Relaxed point defects in Cd5Te4Se (P3m1)

Each is one defect in a periodic cell, named by the atoms that it adds and removes. Nearby atoms may have rearranged, and its site needn't be the most stable one. Unless it was free, the lattice is the bulk crystal's, which may come from another functional.

One interstitial H atom (Cd40HSe8Te32, charge +1), loosely relaxed in r2SCAN+rVV10:
81
Lattice="9.0929 0 0 4.5464 7.8747 0 0 0 37.2441" pbc="T T T"
Se 4.623 2.645 0.766
Se 6.903 6.618 0.78
Se 11.404 6.633 0.771
Se 8.669 2.383 0.924
H 7.441 1.687 1.392
Cd 6.829 6.542 3.446
Cd 4.554 2.613 3.45
Cd 11.361 6.536 3.452
Cd 9.084 2.58 3.659
Te 4.565 0.002 4.394
Te 2.294 3.929 4.399
Te 6.807 3.953 4.458
Te 4.563 7.807 4.461
Cd 0.064 0.036 7.318
Cd 4.614 0.056 7.265
Cd 2.327 3.984 7.278
Cd 6.87 3.999 7.316
Se 4.579 2.658 7.942
Se 9.131 2.656 7.94
Se 11.4 6.589 7.941
Se 6.877 6.605 7.958
Cd 4.497 2.586 10.607
Cd 9.054 2.589 10.609
Cd 6.785 6.53 10.622
Cd 11.316 6.523 10.606
Te 6.792 3.913 11.564
Te 11.34 3.917 11.576
Te 9.071 7.857 11.581
Te 13.61 7.851 11.564
Cd 0.054 0.043 14.389
Cd 4.603 0.045 14.405
Cd 2.328 3.981 14.402
Cd 6.874 3.98 14.389
Te 4.587 2.655 15.373
Te 9.129 2.652 15.366
Te 6.857 6.589 15.364
Te 11.407 6.591 15.373
Cd 4.501 2.58 18.185
Cd 9.045 2.581 18.178
Cd 6.772 6.519 18.175
Cd 11.317 6.521 18.185
Te 6.791 3.912 19.162
Te 11.336 3.909 19.162
Te 9.059 7.846 19.169
Te 13.61 7.847 19.162
Cd 0.042 0.037 21.964
Cd 4.584 0.039 21.974
Cd 2.313 3.978 21.964
Cd 6.857 3.981 21.965
Te 9.114 2.649 22.956
Te 4.569 2.652 22.965
Te 6.84 6.586 22.975
Te 11.391 6.586 22.963
Cd 9.025 2.576 25.743
Cd 4.482 2.581 25.757
Cd 6.751 6.512 25.768
Cd 11.308 6.513 25.755
Te 6.779 3.902 26.771
Te 11.315 3.905 26.764
Te 9.052 7.844 26.753
Te 13.593 7.851 26.772
Cd 4.612 0.056 29.531
Cd 2.338 3.994 29.541
Cd 0.054 0.076 29.552
Cd 6.894 3.979 29.552
Te 6.863 6.602 30.529
Te 4.588 2.662 30.557
Te 9.144 2.67 30.61
Te 11.408 6.6 30.559
Cd 4.448 2.596 33.327
Cd 6.807 6.543 33.293
Cd 11.299 6.475 33.329
Cd 8.92 2.509 33.38
Te 11.262 3.871 34.39
Te 6.735 3.951 34.366
Te 4.521 7.779 34.372
Te 9.08 7.864 34.357
Cd 2.895 4.312 37
Cd 4.603 0.053 37.133
Cd 6.762 4.114 37.141
Cd 4.656 7.75 37.148

One interstitial H atom (Cd40HSe8Te32, charge -1), relaxed in r2SCAN+rVV10:
81
Lattice="9.0929 0 0 4.5464 7.8747 0 0 0 37.2441" pbc="T T T"
Cd 0.068 0.084 0.024
Cd 4.589 0.088 0.005
Cd 6.864 4.012 0.013
Cd 2.328 4.017 0.084
Se 11.393 6.651 0.649
Se 4.586 2.679 0.715
Se 9.111 2.686 0.685
Se 6.856 6.615 0.699
Cd 11.193 6.639 3.313
Cd 4.509 2.642 3.406
Cd 9.071 2.596 3.369
Cd 6.728 6.571 3.378
Te 11.328 4.038 4.197
Te 13.534 7.863 4.327
Te 4.456 0.046 4.396
Te 6.814 3.955 4.361
H 2.3 1.742 6.368
Cd 0.972 0.578 6.872
Cd 2.196 3.674 7.085
Cd 6.744 3.954 7.232
Cd 9.342 7.713 7.275
Se 11.502 6.285 7.786
Se 4.628 2.514 7.914
Se 6.963 6.52 7.972
Se 8.885 2.675 8.064
Cd 11.263 6.327 10.357
Cd 4.491 2.509 10.515
Cd 6.741 6.519 10.58
Cd 8.919 2.524 10.652
Te 13.506 7.746 11.538
Te 9.104 7.762 11.54
Te 2.209 3.784 11.571
Te 6.699 3.921 11.64
Cd 0.031 0.023 14.303
Cd 4.629 0.035 14.314
Cd 2.335 3.955 14.339
Cd 6.866 4.015 14.407
Te 4.585 2.631 15.387
Te 9.121 2.63 15.362
Te 6.854 6.635 15.377
Te 11.401 6.559 15.379
Cd 9.035 2.568 18.145
Cd 4.486 2.56 18.168
Cd 6.758 6.524 18.16
Cd 11.308 6.5 18.162
Te 6.781 3.908 19.169
Te 11.326 3.893 19.189
Te 9.059 7.831 19.198
Te 13.593 7.842 19.188
Cd 0.04 0.043 21.983
Cd 4.587 0.037 21.991
Cd 2.307 3.974 21.983
Cd 6.855 3.98 21.963
Te 4.568 2.65 22.99
Te 9.105 2.652 22.992
Te 6.838 6.584 22.993
Te 11.391 6.583 22.993
Cd 4.49 2.583 25.795
Cd 9.031 2.583 25.797
Cd 6.76 6.519 25.799
Cd 11.308 6.52 25.798
Te 6.779 3.911 26.802
Te 11.326 3.91 26.795
Te 9.054 7.849 26.798
Te 13.599 7.85 26.799
Cd 0.037 0.041 29.618
Cd 4.593 0.041 29.618
Cd 2.313 3.975 29.612
Cd 6.863 3.976 29.622
Te 9.12 2.65 30.615
Te 4.57 2.653 30.608
Te 6.844 6.59 30.601
Te 11.392 6.583 30.615
Cd 4.479 2.604 33.44
Cd 9.045 2.591 33.449
Cd 6.765 6.533 33.431
Cd 11.311 6.515 33.45
Te 6.78 3.923 34.406
Te 9.054 7.864 34.404
Te 13.603 7.853 34.413
Te 11.327 3.917 34.454

One interstitial H atom (Cd40HSe8Te32, atomic moments summing to 0.5 μB), loosely relaxed in r2SCAN+rVV10:
81
Lattice="9.0929 0 0 4.5464 7.8747 0 0 0 37.2441" pbc="T T T"
Se 4.616 2.605 0.774
Se 6.891 6.611 0.779
Se 11.358 6.633 0.782
Se 8.66 2.374 0.897
H 7.434 1.679 1.358
Cd 4.534 2.599 3.435
Cd 6.829 6.54 3.423
Cd 11.343 6.52 3.439
Cd 9.052 2.566 3.624
Te 2.269 3.911 4.404
Te 9.101 7.868 4.419
Te 6.786 3.951 4.463
Te 4.553 7.793 4.46
Cd 0.069 0.039 7.301
Cd 4.62 0.062 7.26
Cd 2.334 3.987 7.264
Cd 6.877 4.005 7.304
Se 9.136 2.659 7.948
Se 4.586 2.668 7.956
Se 6.879 6.609 7.97
Se 11.409 6.59 7.953
Cd 4.492 2.582 10.591
Cd 9.046 2.583 10.585
Cd 6.775 6.523 10.604
Cd 11.312 6.513 10.588
Te 6.789 3.908 11.579
Te 11.334 3.909 11.589
Te 13.604 7.848 11.578
Te 9.068 7.851 11.59
Cd 0.058 0.047 14.379
Cd 4.609 0.049 14.391
Cd 2.332 3.984 14.391
Cd 6.88 3.983 14.38
Te 4.59 2.658 15.381
Te 9.134 2.654 15.377
Te 6.861 6.593 15.372
Te 11.41 6.594 15.381
Cd 4.498 2.581 18.181
Cd 9.042 2.581 18.177
Cd 6.769 6.519 18.171
Cd 11.315 6.52 18.181
Te 6.789 3.912 19.168
Te 11.333 3.91 19.168
Te 9.057 7.847 19.171
Te 13.608 7.847 19.167
Cd 0.04 0.039 21.969
Cd 4.583 0.041 21.973
Cd 2.313 3.979 21.97
Cd 6.858 3.982 21.97
Te 9.115 2.65 22.956
Te 4.569 2.651 22.963
Te 6.841 6.588 22.969
Te 11.389 6.588 22.962
Cd 4.486 2.584 25.765
Cd 9.032 2.582 25.755
Cd 6.759 6.519 25.771
Cd 11.31 6.519 25.763
Te 6.783 3.908 26.758
Te 11.323 3.911 26.755
Te 9.056 7.849 26.753
Te 13.6 7.853 26.759
Cd 0.053 0.069 29.559
Cd 4.608 0.055 29.553
Cd 2.336 3.992 29.553
Cd 6.891 3.983 29.558
Te 4.591 2.665 30.545
Te 6.859 6.601 30.528
Te 11.408 6.6 30.548
Te 9.142 2.668 30.576
Cd 4.48 2.602 33.346
Cd 6.81 6.545 33.324
Cd 11.319 6.506 33.349
Cd 8.966 2.538 33.382
Te 9.086 7.871 34.349
Te 6.767 3.948 34.364
Te 11.294 3.893 34.369
Te 4.534 7.812 34.366
Cd 3.013 4.374 36.984
Cd 4.571 0.027 37.178
Cd 6.697 4.117 37.175
Cd 4.619 7.674 37.182

Sb in place of one Te atom (Cd40SbSe8Te31, charge +1), relaxed in r2SCAN+rVV10:
80
Lattice="9.0929 0 0 4.5464 7.8747 0 0 0 37.2441" pbc="T T T"
Cd 6.834 3.939 -0.001
Cd 0.04 0.016 0.089
Cd 4.555 0.029 0.099
Cd 11.38 4.009 0.207
Se 4.543 2.643 0.744
Se 9.082 2.631 0.729
Se 6.829 6.533 0.724
Se 11.368 6.627 0.789
Cd 4.483 2.57 3.415
Cd 9.009 2.564 3.397
Cd 6.753 6.481 3.391
Cd 11.3 6.534 3.455
Te 6.767 3.889 4.394
Te 11.306 3.899 4.359
Te 9.021 7.837 4.384
Te 13.612 7.836 4.385
Cd 0.063 0.047 7.222
Cd 4.599 0.052 7.221
Cd 2.327 3.986 7.2
Cd 6.877 3.987 7.233
Se 4.575 2.658 7.91
Se 9.13 2.653 7.912
Se 6.855 6.591 7.924
Se 11.4 6.592 7.9
Cd 11.313 6.521 10.546
Cd 4.488 2.582 10.557
Cd 9.043 2.581 10.556
Cd 6.763 6.516 10.57
Te 6.785 3.904 11.548
Te 11.33 3.916 11.546
Te 9.059 7.846 11.545
Te 13.6 7.849 11.553
Cd 4.6 0.04 14.348
Cd 2.319 3.991 14.348
Cd 0.048 0.042 14.357
Cd 6.876 3.974 14.351
Te 4.574 2.654 15.333
Te 6.854 6.585 15.34
Te 9.133 2.651 15.356
Te 11.398 6.592 15.364
Cd 4.482 2.583 18.119
Cd 9.053 2.567 18.148
Cd 6.777 6.504 18.131
Cd 11.306 6.511 18.159
Te 6.786 3.892 19.132
Te 4.526 7.829 19.143
Te 11.337 3.905 19.175
Te 9.051 7.86 19.152
Cd 0.11 0.023 21.925
Cd 4.573 0.111 21.932
Cd 6.913 3.963 21.906
Cd 2.375 4.017 21.96
Te 9.175 2.642 22.922
Te 11.394 6.655 22.9
Te 4.619 2.698 23.03
Te 6.898 6.553 22.967
Cd 8.964 2.554 25.68
Cd 6.856 6.368 25.744
Cd 11.318 6.609 25.661
Cd 4.499 2.583 25.813
Te 11.288 3.985 26.655
Te 4.595 7.789 26.667
Te 9.054 7.857 26.806
Te 6.842 3.827 26.982
Cd 11.316 4.696 29.302
Cd 8.222 4.079 29.439
Cd 4.733 7.76 29.413
Cd 4.261 0.119 29.594
Te 6.83 6.203 30.606
Te 3.595 2.679 30.742
Te 11.285 7.096 30.658
Sb 9.836 2.221 30.845
Cd 6.772 6.447 33.454
Cd 11.308 6.644 33.487
Cd 4.226 2.618 33.646
Cd 9.055 2.59 33.553
Te 6.686 3.809 34.358
Te 4.554 7.817 34.474
Te 8.986 7.852 34.475
Te 11.179 4.099 34.603

Sb in place of one Te atom (Cd90SbSe18Te71, charge -1), relaxed in r2SCAN+rVV10:
180
Lattice="13.6393 0 0 6.8197 11.812 0 0 0 37.2441" pbc="T T T"
Cd 0.013 0.009 0.015
Cd 4.559 0.008 0.018
Cd 9.104 0.01 0.016
Cd 2.285 3.946 0.016
Cd 6.832 3.947 0.019
Cd 11.378 3.945 0.015
Cd 4.558 7.883 0.016
Cd 9.104 7.884 0.015
Cd 13.651 7.883 0.017
Se 4.557 2.632 0.727
Se 9.104 2.633 0.727
Se 13.65 2.633 0.726
Se 6.83 6.571 0.727
Se 11.376 6.569 0.726
Se 15.924 6.569 0.727
Se 9.104 10.507 0.727
Se 13.651 10.507 0.727
Se 18.197 10.507 0.724
Cd 4.53 2.609 3.378
Cd 9.08 2.608 3.378
Cd 13.621 2.611 3.377
Cd 6.802 6.55 3.379
Cd 11.35 6.548 3.378
Cd 15.898 6.544 3.379
Cd 9.076 10.485 3.378
Cd 13.623 10.486 3.378
Cd 18.173 10.486 3.376
Te 6.81 3.927 4.358
Te 11.355 3.927 4.368
Te 15.9 3.923 4.367
Te 9.081 7.864 4.366
Te 13.63 7.865 4.36
Te 18.173 7.865 4.366
Te 11.353 11.8 4.366
Te 15.902 11.799 4.364
Te 20.45 11.804 4.366
Cd 0.017 0.013 7.203
Cd 4.56 0.012 7.204
Cd 9.111 0.012 7.201
Cd 2.287 3.947 7.203
Cd 6.836 3.95 7.193
Cd 11.384 3.948 7.205
Cd 4.563 7.89 7.203
Cd 9.108 7.89 7.202
Cd 13.654 7.886 7.196
Se 4.564 2.638 7.898
Se 9.105 2.637 7.896
Se 13.655 2.634 7.911
Se 6.834 6.571 7.897
Se 11.381 6.574 7.895
Se 15.927 6.574 7.895
Se 9.106 10.512 7.909
Se 13.655 10.509 7.894
Se 18.203 10.513 7.905
Cd 4.545 2.619 10.558
Cd 9.073 2.618 10.555
Cd 13.629 2.604 10.574
Cd 6.809 6.546 10.556
Cd 11.359 6.556 10.554
Cd 15.903 6.552 10.554
Cd 9.073 10.499 10.573
Cd 13.635 10.484 10.553
Cd 18.194 10.498 10.567
Te 2.274 3.932 11.538
Te 11.352 3.934 11.532
Te 4.543 7.869 11.535
Te 9.086 7.866 11.533
Te 13.637 7.867 11.545
Te 11.369 11.807 11.534
Te 15.91 11.807 11.532
Te 6.814 3.933 11.566
Te 6.817 11.808 11.582
Cd 0.028 0.014 14.438
Cd 4.568 0.023 14.364
Cd 9.131 0.017 14.365
Cd 2.309 3.948 14.37
Cd 11.382 3.948 14.363
Cd 6.847 3.953 14.404
Cd 4.58 7.897 14.366
Cd 9.108 7.887 14.365
Cd 13.663 7.887 14.381
Te 13.659 2.657 15.348
Te 13.663 10.516 15.345
Te 4.568 2.633 15.382
Te 9.118 2.631 15.377
Te 6.838 6.579 15.379
Te 11.381 6.571 15.353
Te 15.939 6.573 15.352
Te 9.131 10.499 15.355
Te 18.198 10.504 15.368
Cd 13.636 2.487 18.188
Cd 4.525 2.595 18.227
Cd 9.109 2.595 18.222
Cd 11.342 6.529 18.186
Cd 15.889 6.522 18.183
Cd 6.805 6.577 18.224
Cd 8.99 10.539 18.2
Cd 13.616 10.477 18.173
Cd 18.24 10.521 18.222
Te 6.822 3.929 19.162
Te 11.394 3.914 19.161
Te 15.884 3.912 19.169
Te 9.1 7.884 19.159
Te 13.625 7.856 19.169
Te 18.147 7.865 19.166
Te 11.353 11.775 19.166
Te 15.893 11.775 19.165
Sb 20.437 11.783 19.166
Cd 0.027 0.017 21.88
Cd 11.414 3.932 21.974
Cd 15.907 3.934 21.982
Cd 6.845 3.954 21.978
Cd 9.116 7.921 21.973
Cd 13.657 7.884 21.995
Cd 18.202 7.915 21.974
Cd 11.367 11.807 21.98
Cd 15.956 11.805 21.975
Te 4.561 2.63 22.967
Te 9.115 2.626 22.971
Te 13.656 2.61 23.015
Te 6.835 6.582 22.97
Te 11.373 6.563 22.976
Te 15.934 6.564 22.978
Te 9.093 10.521 23.012
Te 13.656 10.511 22.982
Te 18.221 10.518 23.004
Cd 4.531 2.602 25.775
Cd 9.077 2.601 25.78
Cd 13.614 2.611 25.822
Cd 6.801 6.548 25.779
Cd 11.347 6.546 25.784
Cd 15.894 6.543 25.785
Cd 9.086 10.476 25.818
Cd 13.63 10.477 25.79
Cd 18.153 10.467 25.807
Te 2.268 3.922 26.8
Te 6.807 3.924 26.788
Te 11.341 3.931 26.813
Te 4.532 7.849 26.815
Te 9.079 7.853 26.816
Te 13.625 7.857 26.801
Te 11.366 11.801 26.808
Te 15.898 11.801 26.818
Te 20.442 11.79 26.807
Cd 0.018 0.015 29.61
Cd 4.572 0.019 29.618
Cd 9.117 0.013 29.631
Cd 2.301 3.952 29.609
Cd 6.842 3.952 29.603
Cd 11.385 3.954 29.624
Cd 4.568 7.889 29.628
Cd 9.116 7.89 29.628
Cd 13.661 7.888 29.614
Te 4.567 2.637 30.625
Te 9.105 2.636 30.624
Te 13.658 2.637 30.616
Te 6.837 6.568 30.623
Te 11.386 6.574 30.629
Te 15.928 6.57 30.623
Te 9.11 10.515 30.621
Te 13.656 10.507 30.624
Te 18.205 10.509 30.633
Cd 4.528 2.603 33.44
Cd 9.071 2.606 33.439
Cd 13.616 2.604 33.429
Cd 6.795 6.541 33.438
Cd 11.345 6.543 33.443
Cd 15.888 6.534 33.438
Cd 9.071 10.48 33.434
Cd 13.616 10.479 33.438
Cd 18.164 10.479 33.447
Te 6.804 3.922 34.436
Te 11.35 3.92 34.431
Te 15.894 3.914 34.431
Te 9.073 7.859 34.431
Te 13.625 7.859 34.434
Te 18.164 7.855 34.432
Te 11.347 11.794 34.435
Te 15.892 11.796 34.433
Te 20.444 11.799 34.43

Sb in place of one Te atom (Cd90SbSe18Te71, atomic moments summing to 0.6 μB), relaxed in r2SCAN+rVV10:
180
Lattice="13.6393 0 0 6.8197 11.812 0 0 0 37.2441" pbc="T T T"
Cd 0.01 0.006 -0.001
Cd 4.556 0.006 -0.001
Cd 9.103 0.007 -0.002
Cd 2.283 3.943 -0.002
Cd 6.829 3.943 0.001
Cd 11.376 3.943 -0.002
Cd 4.557 7.881 -0.001
Cd 9.103 7.88 -0.002
Cd 13.649 7.88 0.002
Se 4.55 2.626 0.711
Se 9.098 2.627 0.71
Se 13.644 2.627 0.71
Se 6.825 6.564 0.711
Se 11.37 6.563 0.711
Se 15.918 6.563 0.71
Se 9.098 10.501 0.709
Se 13.644 10.502 0.71
Se 18.191 10.502 0.71
Cd 4.526 2.606 3.358
Cd 9.074 2.606 3.358
Cd 13.618 2.609 3.357
Cd 6.799 6.544 3.359
Cd 11.345 6.543 3.358
Cd 15.89 6.542 3.358
Cd 9.073 10.479 3.357
Cd 13.616 10.483 3.358
Cd 18.168 10.482 3.358
Te 6.805 3.922 4.349
Te 13.624 7.863 4.349
Te 18.169 7.86 4.348
Te 15.897 11.798 4.348
Te 20.447 11.801 4.348
Te 11.351 3.924 4.352
Te 15.897 3.923 4.351
Te 9.078 7.861 4.352
Te 11.348 11.799 4.352
Cd 0.011 0.008 7.177
Cd 4.556 0.008 7.179
Cd 9.104 0.007 7.176
Cd 2.283 3.944 7.178
Cd 6.828 3.943 7.176
Cd 11.376 3.945 7.181
Cd 4.556 7.883 7.176
Cd 9.103 7.883 7.18
Cd 13.649 7.882 7.176
Se 4.551 2.628 7.899
Se 9.096 2.628 7.894
Se 13.644 2.629 7.898
Se 6.824 6.563 7.893
Se 11.372 6.566 7.897
Se 15.917 6.565 7.894
Se 9.098 10.503 7.899
Se 13.645 10.502 7.894
Se 18.191 10.503 7.899
Cd 4.523 2.601 10.545
Cd 9.064 2.606 10.54
Cd 13.614 2.605 10.546
Cd 6.797 6.535 10.538
Cd 11.347 6.546 10.542
Cd 15.89 6.541 10.539
Cd 9.07 10.479 10.546
Cd 13.621 10.477 10.539
Cd 18.167 10.48 10.547
Te 6.799 3.919 11.547
Te 11.342 3.925 11.531
Te 15.896 3.924 11.539
Te 9.074 7.853 11.532
Te 13.627 7.861 11.543
Te 18.172 7.856 11.536
Te 11.355 11.792 11.54
Te 15.897 11.799 11.54
Te 20.445 11.799 11.544
Cd 11.373 3.941 14.344
Cd 9.099 7.875 14.345
Cd 0.034 0.022 14.363
Cd 4.561 0.007 14.355
Cd 9.098 0.027 14.354
Cd 2.287 3.945 14.355
Cd 6.83 3.94 14.362
Cd 4.574 7.863 14.35
Cd 13.659 7.886 14.357
Te 13.638 2.645 15.344
Te 11.377 6.566 15.332
Te 9.109 10.484 15.342
Te 18.19 10.497 15.314
Te 4.549 2.623 15.361
Te 9.098 2.635 15.37
Te 6.832 6.554 15.369
Te 15.924 6.565 15.357
Te 13.65 10.505 15.362
Cd 11.366 6.549 18.138
Cd 18.183 10.467 18.111
Cd 13.499 2.525 18.167
Cd 4.456 2.557 18.18
Cd 9.049 2.615 18.192
Cd 6.793 6.498 18.191
Cd 15.888 6.52 18.172
Cd 8.936 10.388 18.161
Cd 13.604 10.483 18.177
Te 15.825 3.889 19.149
Te 11.279 11.737 19.149
Te 6.741 3.874 19.174
Te 11.312 3.959 19.173
Te 9.087 7.789 19.176
Te 13.632 7.86 19.171
Te 18.175 7.859 19.171
Te 15.919 11.79 19.166
Sb 20.441 11.793 19.182
Cd 0.009 0.001 21.923
Cd 9.118 0.001 21.993
Cd 6.831 3.941 21.993
Cd 11.396 3.94 21.991
Cd 15.902 3.925 21.971
Cd 4.561 7.891 21.998
Cd 9.112 7.897 21.993
Cd 13.648 7.877 21.996
Cd 11.354 11.807 21.971
Te 4.544 2.62 22.964
Te 9.104 2.626 22.974
Te 13.642 2.61 23.006
Te 6.83 6.564 22.976
Te 11.372 6.562 22.985
Te 15.922 6.552 22.965
Te 9.087 10.504 23.008
Te 13.641 10.509 22.965
Te 18.198 10.503 23.001
Cd 4.516 2.592 25.783
Cd 9.072 2.597 25.792
Cd 13.61 2.605 25.814
Cd 6.797 6.535 25.793
Cd 11.343 6.536 25.801
Cd 15.891 6.534 25.785
Cd 9.074 10.464 25.816
Cd 13.618 10.476 25.787
Cd 18.163 10.471 25.815
Te 6.798 3.911 26.777
Te 11.341 3.919 26.801
Te 15.898 3.918 26.787
Te 9.074 7.844 26.801
Te 18.167 7.847 26.792
Te 13.627 7.856 26.78
Te 11.355 11.791 26.792
Te 15.893 11.792 26.792
Te 20.445 11.792 26.797
Cd 0.017 0.009 29.616
Cd 4.568 0.01 29.61
Cd 9.11 0.011 29.612
Cd 2.294 3.948 29.603
Cd 6.833 3.944 29.593
Cd 11.38 3.946 29.62
Cd 4.564 7.882 29.611
Cd 9.108 7.881 29.621
Cd 13.659 7.886 29.599
Te 4.558 2.629 30.602
Te 9.098 2.632 30.602
Te 13.654 2.632 30.603
Te 6.829 6.559 30.602
Te 11.382 6.569 30.604
Te 15.922 6.567 30.601
Te 9.108 10.504 30.605
Te 13.653 10.502 30.604
Te 18.195 10.502 30.607
Cd 4.526 2.602 33.423
Cd 9.069 2.6 33.423
Cd 13.618 2.602 33.423
Cd 6.795 6.536 33.423
Cd 11.346 6.538 33.425
Cd 15.89 6.537 33.423
Cd 9.073 10.474 33.425
Cd 13.615 10.474 33.425
Cd 18.166 10.477 33.427
Te 6.804 3.918 34.415
Te 11.349 3.918 34.413
Te 15.897 3.918 34.412
Te 9.076 7.853 34.411
Te 13.624 7.856 34.416
Te 18.169 7.855 34.413
Te 11.35 11.795 34.414
Te 15.895 11.792 34.412
Te 20.446 11.795 34.414

One Cd vacancy (Cd39Se8Te32), relaxed in r2SCAN+rVV10:
79
Lattice="-9.0929 0 0 4.5464 -7.8747 0 0 0 37.2441" pbc="T T T"
Se -4.546 -5.25 0.714
Se 0 -5.25 0.715
Se -6.82 -1.312 0.714
Se -2.273 -1.312 0.714
Cd -4.546 -5.252 3.37
Cd 0 -5.25 3.371
Cd -6.822 -1.311 3.37
Cd -2.271 -1.311 3.37
Te -2.274 -3.937 4.369
Te 2.274 -3.937 4.369
Te -4.546 -0.001 4.369
Te 0 0 4.376
Cd -2.273 -3.937 7.208
Cd 2.273 -3.937 7.208
Cd -4.546 0 7.208
Cd 0 0 7.219
Se -4.546 -5.247 7.935
Se 0 -5.25 7.934
Se -6.817 -1.314 7.935
Se -2.276 -1.314 7.935
Cd -4.546 -5.239 10.59
Cd 0 -5.25 10.589
Cd -6.81 -1.318 10.59
Cd -2.282 -1.318 10.59
Te 0 -7.872 11.604
Te -2.271 -3.939 11.604
Te 2.271 -3.939 11.604
Te 0 0 11.564
Cd 0 -7.865 14.439
Cd -2.265 -3.942 14.439
Cd 2.265 -3.942 14.439
Cd 0 0 14.385
Te -4.546 -5.262 15.42
Te -6.83 -1.306 15.42
Te -2.263 -1.306 15.42
Te 0 -5.25 15.466
Cd -4.546 -5.403 18.255
Cd 0 -5.25 18.332
Cd -6.953 -1.236 18.255
Cd -2.14 -1.236 18.255
Te -6.783 -3.916 19.211
Te -2.31 -3.916 19.211
Te -4.546 -0.042 19.211
Te 0 0 19.544
Cd -6.729 -3.885 22.067
Cd -2.364 -3.885 22.067
Cd -4.546 -0.105 22.067
Te -4.546 -5.477 22.868
Te 0 -5.25 22.913
Te -7.017 -1.199 22.868
Te -2.076 -1.199 22.868
Cd -4.546 -5.265 25.638
Cd -6.833 -1.305 25.638
Cd -2.26 -1.305 25.638
Cd 0 -5.25 25.717
Te -6.806 -3.929 26.715
Te -2.287 -3.929 26.715
Te -4.546 -0.016 26.715
Te 0 0 26.766
Cd -6.819 -3.937 29.531
Cd -2.274 -3.937 29.531
Cd -4.546 -0.001 29.531
Cd 0 0 29.571
Te -4.546 -5.242 30.567
Te 0 -5.25 30.553
Te -6.813 -1.316 30.567
Te -2.28 -1.316 30.567
Cd -4.546 -5.246 33.391
Cd 0 -5.25 33.379
Cd -6.816 -1.314 33.391
Cd -2.277 -1.314 33.391
Te 0 -7.871 34.396
Te -2.27 -3.939 34.396
Te 2.27 -3.939 34.396
Te 0 0 34.39
Cd -2.273 -3.938 37.237
Cd 2.273 -3.938 37.237
Cd -4.546 0.001 37.237
Cd 0 0 37.231
